Relaxed structures from a DFT study of Ir(CO)4 adsorbed on Ir(111)

They can include metastable forms and reference structures, such as a clean host or a free molecule. Learned potentials proposed many of the starting structures, and made any amorphous part.

A slab (C4Ir97O4), relaxed in rev-vdW-DF2 with the first 64 atoms held:
105
Lattice="10.9144 0 0 -5.4572 9.4522 0 0 0 30" pbc="T T F"
Ir 1.364 0.788 6
Ir 4.093 0.788 6
Ir 6.822 0.788 6
Ir 9.55 0.788 6
Ir 0 3.151 6
Ir 2.729 3.151 6
Ir 5.457 3.151 6
Ir 8.186 3.151 6
Ir -1.364 5.514 6
Ir 1.364 5.514 6
Ir 4.093 5.514 6
Ir 6.822 5.514 6
Ir -2.729 7.877 6
Ir 0 7.877 6
Ir 2.729 7.877 6
Ir 5.457 7.877 6
Ir 0 0 8.228
Ir 2.729 0 8.228
Ir 5.457 0 8.228
Ir 8.186 0 8.228
Ir -1.364 2.363 8.228
Ir 1.364 2.363 8.228
Ir 4.093 2.363 8.228
Ir 6.822 2.363 8.228
Ir -2.729 4.726 8.228
Ir 0 4.726 8.228
Ir 2.729 4.726 8.228
Ir 5.457 4.726 8.228
Ir -4.093 7.089 8.228
Ir -1.364 7.089 8.228
Ir 1.364 7.089 8.228
Ir 4.093 7.089 8.228
Ir 0 1.575 10.456
Ir 2.729 1.575 10.456
Ir 5.457 1.575 10.456
Ir 8.186 1.575 10.456
Ir -1.364 3.938 10.456
Ir 1.364 3.938 10.456
Ir 4.093 3.938 10.456
Ir 6.822 3.938 10.456
Ir -2.729 6.301 10.456
Ir 0 6.301 10.456
Ir 2.729 6.301 10.456
Ir 5.457 6.301 10.456
Ir -4.093 8.665 10.456
Ir -1.364 8.665 10.456
Ir 1.364 8.665 10.456
Ir 4.093 8.665 10.456
Ir 1.364 0.788 12.684
Ir 4.093 0.788 12.684
Ir 6.822 0.788 12.684
Ir 9.55 0.788 12.684
Ir 0 3.151 12.684
Ir 2.729 3.151 12.684
Ir 5.457 3.151 12.684
Ir 8.186 3.151 12.684
Ir -1.364 5.514 12.684
Ir 1.364 5.514 12.684
Ir 4.093 5.514 12.684
Ir 6.822 5.514 12.684
Ir -2.729 7.877 12.684
Ir 0 7.877 12.684
Ir 2.729 7.877 12.684
Ir 5.457 7.877 12.684
Ir 5.461 -0.001 14.89
Ir -1.359 2.36 14.887
Ir 1.378 2.372 14.89
Ir 4.101 2.388 14.916
Ir 6.819 2.372 14.891
Ir 0.016 4.725 14.891
Ir 2.754 4.735 14.941
Ir 5.445 4.733 14.943
Ir 8.177 4.724 14.891
Ir -1.362 7.086 14.89
Ir 1.391 7.074 14.918
Ir 4.098 7.062 14.941
Ir 6.804 7.07 14.916
Ir 2.737 9.438 14.891
Ir 5.456 9.436 14.89
Ir -2.727 9.451 14.887
Ir 2.721 1.543 17.06
Ir 5.49 1.537 17.062
Ir 0.008 1.571 17.074
Ir 8.206 1.571 17.074
Ir -1.35 3.924 17.074
Ir 1.333 3.908 17.073
Ir 6.88 3.904 17.077
Ir -2.679 6.292 17.062
Ir -0.027 6.293 17.061
Ir -4.069 8.687 17.06
Ir -1.357 8.66 17.067
Ir 1.358 8.692 17.062
Ir 4.104 8.706 17.073
Ir 4.109 3.84 17.245
Ir 5.551 6.337 17.247
Ir 2.654 6.344 17.256
C 4.122 3.454 19.221
C 2.315 6.537 19.223
C 5.894 6.515 19.221
Ir 4.102 5.508 19.426
O 4.131 2.562 19.993
O 1.545 6.979 20
O 6.671 6.951 19.994
C 4.105 5.511 21.31
O 4.107 5.517 22.461

A slab (C4Ir97O4), relaxed in rev-vdW-DF2 with the first 64 atoms held:
105
Lattice="10.9144 0 0 -5.4572 9.4522 0 0 0 30" pbc="T T F"
Ir 1.364 0.788 6
Ir 4.093 0.788 6
Ir 6.822 0.788 6
Ir 9.55 0.788 6
Ir 0 3.151 6
Ir 2.729 3.151 6
Ir 5.457 3.151 6
Ir 8.186 3.151 6
Ir -1.364 5.514 6
Ir 1.364 5.514 6
Ir 4.093 5.514 6
Ir 6.822 5.514 6
Ir -2.729 7.877 6
Ir 0 7.877 6
Ir 2.729 7.877 6
Ir 5.457 7.877 6
Ir 0 0 8.228
Ir 2.729 0 8.228
Ir 5.457 0 8.228
Ir 8.186 0 8.228
Ir -1.364 2.363 8.228
Ir 1.364 2.363 8.228
Ir 4.093 2.363 8.228
Ir 6.822 2.363 8.228
Ir -2.729 4.726 8.228
Ir 0 4.726 8.228
Ir 2.729 4.726 8.228
Ir 5.457 4.726 8.228
Ir -4.093 7.089 8.228
Ir -1.364 7.089 8.228
Ir 1.364 7.089 8.228
Ir 4.093 7.089 8.228
Ir 0 1.575 10.456
Ir 2.729 1.575 10.456
Ir 5.457 1.575 10.456
Ir 8.186 1.575 10.456
Ir -1.364 3.938 10.456
Ir 1.364 3.938 10.456
Ir 4.093 3.938 10.456
Ir 6.822 3.938 10.456
Ir -2.729 6.301 10.456
Ir 0 6.301 10.456
Ir 2.729 6.301 10.456
Ir 5.457 6.301 10.456
Ir -4.093 8.665 10.456
Ir -1.364 8.665 10.456
Ir 1.364 8.665 10.456
Ir 4.093 8.665 10.456
Ir 1.364 0.788 12.684
Ir 4.093 0.788 12.684
Ir 6.822 0.788 12.684
Ir 9.55 0.788 12.684
Ir 0 3.151 12.684
Ir 2.729 3.151 12.684
Ir 5.457 3.151 12.684
Ir 8.186 3.151 12.684
Ir -1.364 5.514 12.684
Ir 1.364 5.514 12.684
Ir 4.093 5.514 12.684
Ir 6.822 5.514 12.684
Ir -2.729 7.877 12.684
Ir 0 7.877 12.684
Ir 2.729 7.877 12.684
Ir 5.457 7.877 12.684
Ir 1.366 2.349 14.887
Ir 4.1 2.362 14.893
Ir 6.824 2.383 14.908
Ir 9.548 2.362 14.894
Ir -0.005 4.72 14.893
Ir 2.741 4.726 14.891
Ir 5.475 4.733 14.931
Ir 8.17 4.729 14.916
Ir -4.093 7.089 14.95
Ir -1.383 7.079 14.898
Ir 1.367 7.083 14.889
Ir 4.121 7.077 14.916
Ir -5.442 9.435 14.906
Ir -2.741 9.436 14.906
Ir -0.004 9.45 14.89
Ir 2.737 9.446 14.902
Ir 5.448 1.543 17.061
Ir 8.205 1.541 17.067
Ir -0.003 1.595 17.069
Ir 2.745 1.594 17.062
Ir -1.323 3.919 17.078
Ir 1.373 3.93 17.07
Ir 4.063 3.908 17.071
Ir -2.66 6.303 17.092
Ir 0.013 6.295 17.071
Ir 2.697 6.291 17.068
Ir -1.325 8.647 17.071
Ir 1.369 8.656 17.07
Ir 4.069 8.673 17.07
Ir 6.834 3.852 17.236
Ir 5.389 6.31 17.239
Ir -4.076 8.703 17.318
C -4.037 8.992 19.143
C 6.852 3.629 19.255
Ir 7.097 5.622 19.305
C 5.198 6.304 19.263
O 6.736 2.787 20.075
O 4.392 6.536 20.094
O -4.013 9.213 20.278
C -3.116 6.039 21
O -2.653 6.31 22.021

A slab (C4Ir97O4), relaxed in rev-vdW-DF2 with the first 64 atoms held:
105
Lattice="10.9144 0 0 -5.4572 9.4522 0 0 0 30" pbc="T T F"
Ir 1.364 0.788 6
Ir 4.093 0.788 6
Ir 6.822 0.788 6
Ir 9.55 0.788 6
Ir 0 3.151 6
Ir 2.729 3.151 6
Ir 5.457 3.151 6
Ir 8.186 3.151 6
Ir -1.364 5.514 6
Ir 1.364 5.514 6
Ir 4.093 5.514 6
Ir 6.822 5.514 6
Ir -2.729 7.877 6
Ir 0 7.877 6
Ir 2.729 7.877 6
Ir 5.457 7.877 6
Ir 0 0 8.228
Ir 2.729 0 8.228
Ir 5.457 0 8.228
Ir 8.186 0 8.228
Ir -1.364 2.363 8.228
Ir 1.364 2.363 8.228
Ir 4.093 2.363 8.228
Ir 6.822 2.363 8.228
Ir -2.729 4.726 8.228
Ir 0 4.726 8.228
Ir 2.729 4.726 8.228
Ir 5.457 4.726 8.228
Ir -4.093 7.089 8.228
Ir -1.364 7.089 8.228
Ir 1.364 7.089 8.228
Ir 4.093 7.089 8.228
Ir 0 1.575 10.456
Ir 2.729 1.575 10.456
Ir 5.457 1.575 10.456
Ir 8.186 1.575 10.456
Ir -1.364 3.938 10.456
Ir 1.364 3.938 10.456
Ir 4.093 3.938 10.456
Ir 6.822 3.938 10.456
Ir -2.729 6.301 10.456
Ir 0 6.301 10.456
Ir 2.729 6.301 10.456
Ir 5.457 6.301 10.456
Ir -4.093 8.665 10.456
Ir -1.364 8.665 10.456
Ir 1.364 8.665 10.456
Ir 4.093 8.665 10.456
Ir 1.364 0.788 12.684
Ir 4.093 0.788 12.684
Ir 6.822 0.788 12.684
Ir 9.55 0.788 12.684
Ir 0 3.151 12.684
Ir 2.729 3.151 12.684
Ir 5.457 3.151 12.684
Ir 8.186 3.151 12.684
Ir -1.364 5.514 12.684
Ir 1.364 5.514 12.684
Ir 4.093 5.514 12.684
Ir 6.822 5.514 12.684
Ir -2.729 7.877 12.684
Ir 0 7.877 12.684
Ir 2.729 7.877 12.684
Ir 5.457 7.877 12.684
Ir -1.359 2.353 14.884
Ir 1.371 2.359 14.893
Ir 4.098 2.377 14.894
Ir 6.823 2.361 14.893
Ir -2.729 4.726 14.885
Ir 0.011 4.726 14.884
Ir 2.745 4.751 14.919
Ir 5.456 4.751 14.918
Ir -1.362 7.088 14.893
Ir 1.395 7.082 14.917
Ir 6.799 7.078 14.918
Ir -2.738 9.44 14.894
Ir 0.016 9.443 14.896
Ir 2.751 9.429 14.917
Ir 5.444 9.425 14.919
Ir 4.098 7.086 14.953
Ir 0.028 1.596 17.061
Ir 2.747 1.565 17.073
Ir 5.461 1.566 17.072
Ir 8.182 1.601 17.061
Ir -1.348 3.929 17.067
Ir 1.36 3.903 17.061
Ir 4.106 3.89 17.073
Ir 6.855 3.896 17.063
Ir -2.675 6.294 17.063
Ir -0.025 6.292 17.06
Ir -4.045 8.677 17.073
Ir -1.354 8.665 17.072
Ir 1.335 8.681 17.075
Ir 2.65 6.248 17.245
Ir 4.099 8.759 17.247
Ir 5.569 6.237 17.251
C 5.904 6.042 19.227
C 2.329 6.078 19.232
C 4.088 9.118 19.235
Ir 4.122 7.069 19.419
O 9.534 0.563 20.001
O 1.544 5.641 19.996
O 6.684 5.592 19.99
C 4.13 7.059 21.298
O 4.137 7.049 22.449

A slab (C4Ir97O4), relaxed in rev-vdW-DF2 with the first 64 atoms held:
105
Lattice="10.9144 0 0 -5.4572 9.4522 0 0 0 30" pbc="T T F"
Ir 1.364 0.788 6
Ir 4.093 0.788 6
Ir 6.822 0.788 6
Ir 9.55 0.788 6
Ir 0 3.151 6
Ir 2.729 3.151 6
Ir 5.457 3.151 6
Ir 8.186 3.151 6
Ir -1.364 5.514 6
Ir 1.364 5.514 6
Ir 4.093 5.514 6
Ir 6.822 5.514 6
Ir -2.729 7.877 6
Ir 0 7.877 6
Ir 2.729 7.877 6
Ir 5.457 7.877 6
Ir 0 0 8.228
Ir 2.729 0 8.228
Ir 5.457 0 8.228
Ir 8.186 0 8.228
Ir -1.364 2.363 8.228
Ir 1.364 2.363 8.228
Ir 4.093 2.363 8.228
Ir 6.822 2.363 8.228
Ir -2.729 4.726 8.228
Ir 0 4.726 8.228
Ir 2.729 4.726 8.228
Ir 5.457 4.726 8.228
Ir -4.093 7.089 8.228
Ir -1.364 7.089 8.228
Ir 1.364 7.089 8.228
Ir 4.093 7.089 8.228
Ir 0 1.575 10.456
Ir 2.729 1.575 10.456
Ir 5.457 1.575 10.456
Ir 8.186 1.575 10.456
Ir -1.364 3.938 10.456
Ir 1.364 3.938 10.456
Ir 4.093 3.938 10.456
Ir 6.822 3.938 10.456
Ir -2.729 6.301 10.456
Ir 0 6.301 10.456
Ir 2.729 6.301 10.456
Ir 5.457 6.301 10.456
Ir -4.093 8.665 10.456
Ir -1.364 8.665 10.456
Ir 1.364 8.665 10.456
Ir 4.093 8.665 10.456
Ir 1.364 0.788 12.684
Ir 4.093 0.788 12.684
Ir 6.822 0.788 12.684
Ir 9.55 0.788 12.684
Ir 0 3.151 12.684
Ir 2.729 3.151 12.684
Ir 5.457 3.151 12.684
Ir 8.186 3.151 12.684
Ir -1.364 5.514 12.684
Ir 1.364 5.514 12.684
Ir 4.093 5.514 12.684
Ir 6.822 5.514 12.684
Ir -2.729 7.877 12.684
Ir 0 7.877 12.684
Ir 2.729 7.877 12.684
Ir 5.457 7.877 12.684
Ir 0.006 0.002 14.893
Ir 2.741 0.008 14.894
Ir 5.456 0.004 14.898
Ir -1.358 2.364 14.896
Ir 1.377 2.383 14.914
Ir 4.089 2.365 14.887
Ir 6.813 2.359 14.897
Ir -2.727 4.724 14.893
Ir 0.018 4.719 14.91
Ir 2.721 4.71 14.911
Ir 5.448 4.715 14.901
Ir -1.355 7.087 14.899
Ir 1.385 7.072 14.926
Ir 4.082 7.077 14.908
Ir 6.812 7.087 14.897
Ir 2.731 9.444 14.89
Ir 2.693 1.532 17.131
Ir -0.003 1.557 17.07
Ir 8.19 1.571 17.078
Ir -1.386 3.934 17.073
Ir 4.127 3.977 17.109
Ir 6.863 3.953 17.072
Ir -2.728 6.303 17.077
Ir -0.032 6.314 17.073
Ir 5.489 6.305 17.082
Ir -1.361 8.626 17.073
Ir -4.086 8.664 17.074
Ir 1.359 8.7 17.078
Ir 4.113 8.683 17.069
Ir 5.499 1.556 17.175
Ir 2.73 6.356 17.225
Ir 1.299 3.936 17.275
C 4.113 2.352 18.436
C 1.163 3.936 19.285
C 2.468 6.572 19.254
Ir 3.063 4.7 19.472
O 3.942 2.558 19.65
O 2.106 7.483 19.923
O 0.376 3.642 20.114
C 3.217 4.835 21.348
O 3.333 4.949 22.486
